Relaxed structures from a DFT study of these cases:
- bulk polar (Pca21) Hf0.5Zr0.5O2; ordered alloy, stress-free
- bulk bcc W; stress-free
- a shorted capacitor of polar (Pca21) Hf0.5Zr0.5O2 (001) between W(110) electrodes; 8 cation planes thick, ordered alloy, bcc W strained to fit the film, abrupt single-domain model

They can include metastable forms, forms that only their symmetry keeps from distorting, and reference structures, such as a clean host or a free molecule. Many lattices were held, and may come from another functional. Learned potentials proposed many of the starting structures, and made any amorphous part.

A periodic stack of film and electrode (24 Hf, 96 O, 55 W and 24 Zr atoms), relaxed in r2SCAN+rVV10 with its third lattice vector free:
199
Lattice="5.2453 0 0 0.0046 15.1053 0 -0.1942 3.5482 31.7543" pbc="T T T"
Zr 2.561 7.528 0.002
Hf 5.13 10.008 0.066
O 0.788 6.602 0.593
O 3.413 10.98 0.635
O 3.403 0.925 0.652
O 0.785 1.539 0.748
O 3.469 5.964 0.768
O 0.842 11.602 0.802
O 1.434 8.969 1.104
O 4.04 13.59 1.135
O 4.032 3.514 1.174
O 1.389 4.023 1.173
O 4.068 8.599 1.194
O 1.4 14.08 1.155
Hf 0.192 2.594 2.477
Zr 2.816 4.908 2.509
Hf 0.191 7.59 2.451
Zr 2.79 10.003 2.467
Hf 0.192 12.694 2.48
Zr 2.806 15.043 2.453
O 1.952 6.645 3.135
O 4.578 0.905 3.179
O 1.956 1.632 3.179
O 4.588 5.931 3.208
O 4.565 10.98 3.157
O 1.942 11.691 3.198
O 3.893 3.56 3.738
O 1.243 3.97 3.734
O 3.863 8.614 3.704
O 1.214 8.991 3.676
O 3.875 13.654 3.703
O 1.24 14.053 3.714
Zr 2.475 2.585 5.029
Hf 5.104 4.928 5.02
Zr 2.48 7.623 4.993
Hf 5.094 9.97 4.981
Zr 2.479 12.668 5.012
Hf 5.098 15.008 4.998
O 3.332 0.866 5.671
O 0.698 1.609 5.697
O 3.334 5.905 5.669
O 0.713 6.637 5.696
O 3.341 10.939 5.662
O 0.702 11.674 5.686
O 4.052 8.595 6.244
O 1.407 9.007 6.234
O 4.051 13.632 6.249
O 1.402 14.044 6.25
O 4.045 3.564 6.27
O 1.402 3.972 6.266
Hf 0.191 2.607 7.538
Zr 2.812 4.953 7.542
Hf 0.196 7.648 7.524
Zr 2.818 9.982 7.526
Hf 0.193 12.672 7.522
Zr 2.814 15.014 7.535
O 1.966 1.649 8.176
O 4.588 5.94 8.218
O 1.959 6.679 8.194
O 4.59 10.96 8.206
O 1.968 11.714 8.166
O 4.592 15.998 8.204
O 3.89 3.578 8.793
O 1.244 3.987 8.792
O 3.892 8.602 8.783
O 1.246 9.02 8.788
O 3.891 13.635 8.777
O 1.247 14.049 8.777
Hf 5.096 14.998 10.042
Zr 2.475 2.598 10.058
Hf 5.096 4.943 10.059
Zr 2.475 7.642 10.065
Hf 5.087 9.97 10.057
Zr 2.473 12.656 10.055
O 0.684 1.629 10.696
O 3.327 5.913 10.731
O 0.702 6.658 10.737
O 3.307 10.913 10.688
O 0.679 11.7 10.687
O 3.32 15.962 10.682
O 4.038 3.569 11.317
O 1.4 3.985 11.315
O 4.029 8.592 11.324
O 1.392 9.014 11.34
O 4.038 13.623 11.299
O 1.389 14.049 11.3
Hf 0.197 2.597 12.548
Zr 2.821 4.944 12.601
Hf 0.186 7.647 12.574
Zr 2.82 9.989 12.609
Hf 0.195 12.665 12.56
Zr 2.822 15.002 12.563
O 2.003 11.765 13.123
O 1.975 1.652 13.166
O 4.631 5.897 13.237
O 4.646 10.892 13.161
O 4.615 15.968 13.181
O 1.942 6.67 13.273
O 3.909 3.523 13.847
O 1.266 3.967 13.837
O 3.909 13.612 13.819
O 1.26 14.068 13.83
O 3.906 8.555 13.869
O 1.245 8.998 13.903
Zr 2.436 2.528 15.086
Hf 5.075 4.848 15.072
Zr 2.453 7.623 15.125
Hf 5.058 9.997 15.106
Zr 2.443 12.719 15.073
Hf 5.076 15.029 15.064
O 3.227 10.892 15.474
O 0.652 11.768 15.545
O 3.374 5.876 15.584
O 3.251 15.884 15.601
O 0.634 16.755 15.696
O 0.815 6.448 16.042
O 3.935 3.558 16.412
O 1.329 3.903 16.394
O 3.919 8.65 16.383
O 4.01 13.604 16.366
O 1.29 14.132 16.402
O 1.276 8.936 16.474
Hf -0.017 7.554 17.535
Zr 2.702 10.117 17.481
Hf 0.209 12.702 17.52
Zr 2.717 4.933 17.564
Zr 2.87 14.867 17.641
Hf 0.133 2.704 17.651
O 4.808 10.738 17.68
O 2.187 12.076 17.773
O 3.402 6.77 17.987
O 4.204 16.271 18.064
O 1.557 16.406 18.434
W 4.998 10.458 19.631
W 2.383 12.407 19.835
W 0.898 5.277 20.045
W 3.292 6.676 20.027
W 1.501 2.62 20.149
W 3.825 3.938 20.123
W 4.553 13.629 20.132
W 4.197 16.275 20.111
W 0.449 8.009 20.234
W 2.801 9.395 20.221
W 1.703 14.988 20.153
O 0.227 11.484 21.24
W -0.051 3.261 22.314
W 2.332 4.635 22.306
W 4.701 5.973 22.319
W 1.839 7.335 22.347
W 1.326 10.096 22.341
W 3.66 11.496 22.272
W 3.264 14.282 22.335
W 0.414 15.657 22.35
W 2.806 17.01 22.344
W 4.19 8.687 22.35
W 0.946 12.983 22.388
W 3.752 3.945 24.539
W 0.885 5.301 24.521
W 3.271 6.68 24.526
W 0.402 8.057 24.532
W 2.774 9.436 24.541
W -0.089 10.808 24.537
W 2.316 12.186 24.525
W 4.71 13.563 24.534
W 1.375 17.69 24.541
W 1.854 14.966 24.579
W 4.233 16.317 24.574
W 2.303 4.616 26.731
W 4.717 6.004 26.718
W 1.837 7.37 26.717
W 4.209 8.759 26.748
W 0.88 12.851 26.748
W -0.079 3.264 26.794
W 1.354 10.135 26.763
W 3.741 11.47 26.78
W 3.264 14.227 26.758
W 0.421 15.649 26.789
W 2.8 16.999 26.788
W 3.231 6.598 28.804
W 0.464 8.106 28.819
W 1.944 14.876 28.83
W 3.708 4.029 28.883
W 4.771 13.571 28.876
W 0.805 5.31 28.991
W 2.792 9.352 28.999
W -0.159 10.672 29.008
W 2.281 12.038 28.978
W 4.222 16.206 29.043
W 1.349 17.791 28.989
O 1.184 13.501 30.239
O 4.021 12.249 30.341
O 3.182 17.733 30.351
O 0.502 6.888 30.504
O 3.115 7.777 30.519
O 0.404 16.908 30.592
Zr 2.235 6.143 31.689
Hf 4.87 8.448 31.687
Zr 2.257 16.196 31.682
Hf 4.897 18.581 31.721
